Relaxed surfaces of ZnO9Bi2MoTi (Cm)

Miller indices refer to the conventional cell with roughly a = 5.3 Å, b = 25.2 Å, c = 5.3 Å, beta = 90.2°. A slab's termination, or an adsorbate's site, needn't be the most stable one. Unless it was free, the lattice is the bulk crystal's, which may come from another functional.

A (010) slab (4 Bi, 2 Mo, 18 O, 2 Ti and 2 Zn atoms), relaxed in r2SCAN+rVV10:
28
Lattice="5.2151 0 0 0.0223 5.2263 0 0 0 27.3448" pbc="T T F"
O 3.323 0.143 7.299
O 0.511 2.765 7.297
Ti 0.655 2.744 8.892
Mo 3.235 0.127 8.952
O 2.007 1.396 9.509
O 2.065 4.03 9.502
O 4.577 1.363 9.676
O 4.595 4.058 9.693
Bi 0.525 0.293 11.375
Bi 3.443 2.914 11.376
O 0.284 2.433 11.972
O 3.698 5.054 11.979
Zn 2.95 0.434 13.672
O 2.893 2.417 13.672
Zn 1 3.04 13.672
O 1.084 5.022 13.672
O 0.284 2.433 15.373
O 3.698 5.054 15.366
Bi 0.525 0.293 15.97
Bi 3.443 2.914 15.969
O 4.577 1.363 17.668
O 4.595 4.058 17.652
O 2.007 1.396 17.836
O 2.065 4.03 17.843
Mo 3.235 0.127 18.392
Ti 0.655 2.744 18.453
O 3.323 0.143 20.046
O 0.511 2.765 20.048

A (010) slab (8 Bi, 4 Mo, 36 O, 4 Ti and 4 Zn atoms), relaxed in r2SCAN+rVV10 with the first 32 atoms held:
56
Lattice="5.2151 0 0 0.0223 5.2263 0 0 0 40.0408" pbc="T T F"
Zn 3.624 0.407 13.672
O 3.571 2.4 13.672
Zn 1.676 3.029 13.672
O 1.759 5.004 13.672
O 0.944 2.408 15.347
O 4.345 5.054 15.401
Bi 1.206 0.281 15.98
Bi 4.124 2.885 15.954
O 0.033 1.353 17.662
O 0.091 4.037 17.658
O 2.624 1.404 17.796
O 2.705 4.016 17.786
Mo 3.818 0.114 18.31
Ti 1.122 2.718 18.724
O 5.113 2.713 19.949
O 1.221 0.105 20.046
O 3.829 0.105 19.995
O 2.505 2.713 20.092
Ti 3.73 2.718 21.317
Mo 1.211 0.114 21.731
O 0.017 1.404 22.245
O 0.097 4.016 22.254
O 2.64 1.353 22.379
O 2.698 4.037 22.383
Bi 3.813 0.281 24.061
Bi 1.516 2.885 24.087
O 1.738 5.054 24.639
O 3.551 2.408 24.693
Zn 1.016 0.407 26.368
O 0.963 2.4 26.368
Zn 4.283 3.029 26.368
O 4.367 5.004 26.368
O 3.994 0.118 7.3
O 1.203 2.757 7.3
Ti 1.336 2.728 8.896
Mo 3.914 0.108 8.954
O 2.687 1.379 9.512
O 2.742 4.015 9.515
O 0.042 1.341 9.672
O 0.054 4.036 9.693
Bi 1.207 0.275 11.38
Bi 4.123 2.893 11.372
O 0.967 2.415 11.967
O 4.379 5.032 11.985
O 3.575 2.415 28.074
O 1.772 5.032 28.055
Bi 3.814 0.275 28.661
Bi 1.515 2.893 28.669
O 2.662 4.036 30.348
O 2.65 1.341 30.369
O 0.08 1.379 30.529
O 0.134 4.015 30.526
Mo 1.307 0.108 31.087
Ti 3.944 2.728 31.145
O 1.387 0.118 32.741
O 3.81 2.757 32.74
